Relaxed structures: Ag3In with Au on 3 of 15 Ag sites and Zn on 1 of 5 In sites

The cell and atoms relaxed within their starting symmetry. The learned potential PET-MAD chose the sites of any additives.

The crystal (Ag12Au3In4Zn), relaxed in r2SCAN:
{"group": "C2/m", "cell": {"a": 18.081, "b": 5.802, "c": 7.208, "beta": 107.86}, "sites": [["Ag", "4f", 0.25, 0.25, 0.5], ["Ag", "4i", 0.2004, 0, 0.8017], ["Ag", "8j", 0.0495, 0.2523, 0.7027], ["Ag", "8j", 0.1487, 0.252, 0.0952], ["Au", "2a", 0, 0, 0], ["Au", "4i", 0.097, 0.5, 0.3839], ["In", "4i", 0.0994, 0, 0.3983], ["In", "4i", 0.1984, 0.5, 0.7922], ["Zn", "2b", 0, 0.5, 0]]}
